Relaxed structures: Fe(110) on Ta-ended TaN(10−12) (tungsten carbide structure)

The metal film is strained to fit the substrate, and the learned potential PET-MAD placed it. DFT then relaxed the substrate's upper half and the film's two nearest planes, with the rest of the film rigid.

The interface (48 Fe, 28 N and 28 Ta atoms), relaxed in r2SCAN+rVV10:
104
Lattice="-5.2145 2.6183 0 -5.2588 -10.4732 0 0 0 26.5726" pbc="T T F"
N -5.092 -8.918 5.5
N -3.777 -6.3 5.5
N -2.462 -3.681 5.5
N -1.148 -1.063 5.5
Ta -5.295 -7.176 6.269
Ta -3.981 -4.558 6.269
Ta -2.666 -1.94 6.269
Ta -1.351 0.678 6.269
N -7.166 -6.237 6.782
N -5.852 -3.619 6.782
N -4.537 -1 6.782
N -3.222 1.618 6.782
Ta -9.085 -6.913 7.394
Ta -7.77 -4.294 7.394
Ta -6.456 -1.676 7.394
Ta -5.141 0.942 7.394
N -5.872 -8.526 8.01
N -4.557 -5.907 8.01
N -3.243 -3.289 8.01
N -1.928 -0.671 8.01
Ta -6.497 -6.573 8.775
Ta -5.182 -3.955 8.775
Ta -3.867 -1.337 8.775
Ta -2.553 1.282 8.775
N -8.435 -5.6 9.154
N -7.12 -2.982 9.154
N -5.805 -0.364 9.154
N -4.491 2.255 9.154
Ta -5.162 -8.882 10.009
Ta -3.86 -6.253 10.016
Ta -2.548 -3.642 10.016
Ta -1.218 -1.028 10.01
N -5.787 -5.289 10.446
N -4.472 -2.672 10.446
N -7.096 -7.914 10.456
N -3.149 -0.054 10.456
Ta -7.725 -5.963 11.222
Ta -6.444 -3.32 11.22
Ta -5.088 -0.715 11.221
Ta -3.785 1.901 11.243
N -3.219 -4.94 11.622
N -4.463 -7.578 11.693
N -1.845 -2.367 11.694
N -0.529 0.266 11.683
Ta -6.422 -8.233 12.6
Ta -2.492 -0.404 12.599
Ta -5.095 -5.586 12.653
N -7.045 -4.689 12.726
Ta -3.821 -3.048 12.652
N -5.705 -2.019 12.725
N -8.355 -7.288 12.835
N -4.404 0.583 12.833
Ta -8.855 -5.357 13.693
Ta -6.25 -0.166 13.695
Ta -5.026 2.524 13.731
Ta -6.79 -3.145 14.054
Fe -7.956 -7.68 14.874
Fe -3.842 0.493 14.879
Fe -5.765 -7.079 15.268
Fe -3.01 -1.622 15.274
Fe -6.717 -9.732 15.434
Fe -3.702 -6.059 15.537
Fe -4.971 -4.051 15.526
Fe -2.596 -3.887 15.539
Fe -7.253 -5.258 15.758
Fe -5.361 -1.503 15.758
Fe -9.639 -6.342 15.88
Fe -5.915 1.057 15.884
Fe -6.531 -3.254 17.406
Fe -7.816 -9.161 17.499
Fe -10.302 -7.919 17.607
Fe -8.042 -6.816 17.613
Fe -5.872 -5.675 17.612
Fe -4.197 -2.333 17.615
Fe -4.573 0.088 17.615
Fe -5.665 -8.12 17.688
Fe -3.736 -4.657 17.668
Fe -8.656 -4.477 17.69
Fe -2.112 -1.033 17.683
Fe -6.822 -0.808 17.686
Fe -6.431 -9.855 19.661
Fe -9.038 -8.546 19.661
Fe -6.858 -7.455 19.661
Fe -4.678 -6.364 19.661
Fe -9.465 -6.146 19.661
Fe -7.285 -5.055 19.661
Fe -5.105 -3.964 19.661
Fe -2.925 -2.873 19.661
Fe -7.712 -2.655 19.661
Fe -5.532 -1.564 19.661
Fe -3.352 -0.473 19.661
Fe -5.959 0.836 19.661
Fe -7.734 -9.2 21.68
Fe -5.554 -8.109 21.68
Fe -10.342 -7.891 21.68
Fe -8.162 -6.8 21.68
Fe -5.982 -5.709 21.68
Fe -3.801 -4.618 21.68
Fe -8.589 -4.4 21.68
Fe -6.409 -3.309 21.68
Fe -4.229 -2.218 21.68
Fe -2.048 -1.127 21.68
Fe -6.836 -0.909 21.68
Fe -4.656 0.182 21.68

The strained film alone (48 Fe atoms), relaxed in r2SCAN+rVV10:
48
Lattice="-5.2145 2.6183 0 -5.2588 -10.4732 0 0 0 26.5726" pbc="T T F"
Fe -6.412 -9.875 15.645
Fe -9.048 -8.541 15.643
Fe -6.86 -7.476 15.644
Fe -4.688 -6.362 15.646
Fe -9.464 -6.139 15.629
Fe -7.277 -5.066 15.649
Fe -5.101 -3.967 15.637
Fe -2.933 -2.871 15.639
Fe -7.718 -2.664 15.646
Fe -5.529 -1.575 15.646
Fe -3.348 -0.467 15.623
Fe -5.957 0.816 15.634
Fe -7.732 -9.203 17.631
Fe -5.55 -8.116 17.63
Fe -10.34 -7.896 17.635
Fe -8.163 -6.803 17.629
Fe -5.984 -5.715 17.638
Fe -3.805 -4.621 17.636
Fe -8.587 -4.403 17.632
Fe -6.406 -3.312 17.636
Fe -4.226 -2.221 17.634
Fe -2.049 -1.125 17.624
Fe -6.84 -0.908 17.63
Fe -4.653 0.174 17.627
Fe -6.431 -9.855 19.661
Fe -9.038 -8.546 19.661
Fe -6.858 -7.455 19.661
Fe -4.678 -6.364 19.661
Fe -9.465 -6.146 19.661
Fe -7.285 -5.055 19.661
Fe -5.105 -3.964 19.661
Fe -2.925 -2.873 19.661
Fe -7.712 -2.655 19.661
Fe -5.532 -1.564 19.661
Fe -3.352 -0.473 19.661
Fe -5.959 0.836 19.661
Fe -7.734 -9.2 21.68
Fe -5.554 -8.109 21.68
Fe -10.342 -7.891 21.68
Fe -8.162 -6.8 21.68
Fe -5.982 -5.709 21.68
Fe -3.801 -4.618 21.68
Fe -8.589 -4.4 21.68
Fe -6.409 -3.309 21.68
Fe -4.229 -2.218 21.68
Fe -2.048 -1.127 21.68
Fe -6.836 -0.909 21.68
Fe -4.656 0.182 21.68

The strained film alone (48 Fe atoms), relaxed in r2SCAN+rVV10:
48
Lattice="-5.2145 2.6183 0 -5.2588 -10.4732 0 0 0 26.5726" pbc="T T F"
Fe -5.261 -8.976 15.838
Fe -7.868 -7.667 15.838
Fe -5.688 -6.576 15.838
Fe -3.508 -5.485 15.838
Fe -8.295 -5.267 15.838
Fe -6.115 -4.176 15.838
Fe -3.935 -3.085 15.838
Fe -1.755 -1.994 15.838
Fe -6.542 -1.776 15.838
Fe -4.362 -0.685 15.838
Fe -2.182 0.406 15.838
Fe -4.789 1.715 15.838
Fe -6.559 -8.311 17.828
Fe -4.379 -7.22 17.828
Fe -9.166 -7.002 17.828
Fe -6.986 -5.911 17.828
Fe -4.806 -4.82 17.828
Fe -2.626 -3.729 17.828
Fe -7.413 -3.511 17.828
Fe -5.233 -2.42 17.828
Fe -3.053 -1.329 17.828
Fe -0.873 -0.238 17.828
Fe -5.66 -0.02 17.828
Fe -3.48 1.071 17.828
Fe -5.249 -8.953 19.855
Fe -7.856 -7.644 19.855
Fe -5.676 -6.553 19.855
Fe -3.496 -5.462 19.855
Fe -8.283 -5.244 19.855
Fe -6.103 -4.153 19.855
Fe -3.923 -3.062 19.855
Fe -1.743 -1.971 19.855
Fe -6.53 -1.753 19.855
Fe -4.35 -0.662 19.855
Fe -2.17 0.429 19.855
Fe -4.777 1.739 19.855
Fe -6.552 -8.298 21.873
Fe -4.372 -7.207 21.873
Fe -9.16 -6.989 21.873
Fe -6.98 -5.898 21.873
Fe -4.799 -4.807 21.873
Fe -2.619 -3.716 21.873
Fe -7.407 -3.498 21.873
Fe -5.227 -2.407 21.873
Fe -3.046 -1.316 21.873
Fe -0.866 -0.225 21.873
Fe -5.654 -0.007 21.873
Fe -3.474 1.084 21.873

The substrate's slab alone (28 N and 28 Ta atoms), relaxed in r2SCAN+rVV10:
56
Lattice="-5.2145 2.6183 0 -5.2588 -10.4732 0 0 0 26.5726" pbc="T T F"
N -5.092 -8.918 5.5
N -3.777 -6.3 5.5
N -2.462 -3.681 5.5
N -1.148 -1.063 5.5
Ta -5.295 -7.176 6.269
Ta -3.981 -4.558 6.269
Ta -2.666 -1.94 6.269
Ta -1.351 0.678 6.269
N -7.166 -6.237 6.782
N -5.852 -3.619 6.782
N -4.537 -1 6.782
N -3.222 1.618 6.782
Ta -9.085 -6.913 7.394
Ta -7.77 -4.294 7.394
Ta -6.456 -1.676 7.394
Ta -5.141 0.942 7.394
N -5.872 -8.526 8.01
N -4.557 -5.907 8.01
N -3.243 -3.289 8.01
N -1.928 -0.671 8.01
Ta -6.497 -6.573 8.775
Ta -5.182 -3.955 8.775
Ta -3.867 -1.337 8.775
Ta -2.553 1.282 8.775
N -8.435 -5.6 9.154
N -7.12 -2.982 9.154
N -5.805 -0.364 9.154
N -4.491 2.255 9.154
Ta -5.162 -8.883 10.002
Ta -3.847 -6.264 10.001
Ta -2.532 -3.646 10.001
Ta -1.217 -1.028 10.002
N -7.103 -7.908 10.455
N -5.789 -5.289 10.453
N -4.474 -2.671 10.454
N -3.159 -0.053 10.454
Ta -7.743 -5.947 11.254
Ta -6.429 -3.329 11.254
Ta -5.114 -0.711 11.254
Ta -3.799 1.908 11.254
N -4.476 -7.587 11.682
N -3.163 -4.969 11.679
N -1.847 -2.351 11.682
N -0.532 0.267 11.682
Ta -6.439 -8.241 12.562
Ta -5.124 -5.623 12.562
Ta -3.81 -3.004 12.562
Ta -2.495 -0.386 12.562
N -8.389 -7.262 12.863
N -7.073 -4.642 12.864
N -5.761 -2.027 12.864
N -4.445 0.592 12.863
Ta -9.018 -5.304 13.662
Ta -7.704 -2.69 13.665
Ta -6.391 -0.072 13.661
Ta -5.074 2.548 13.663
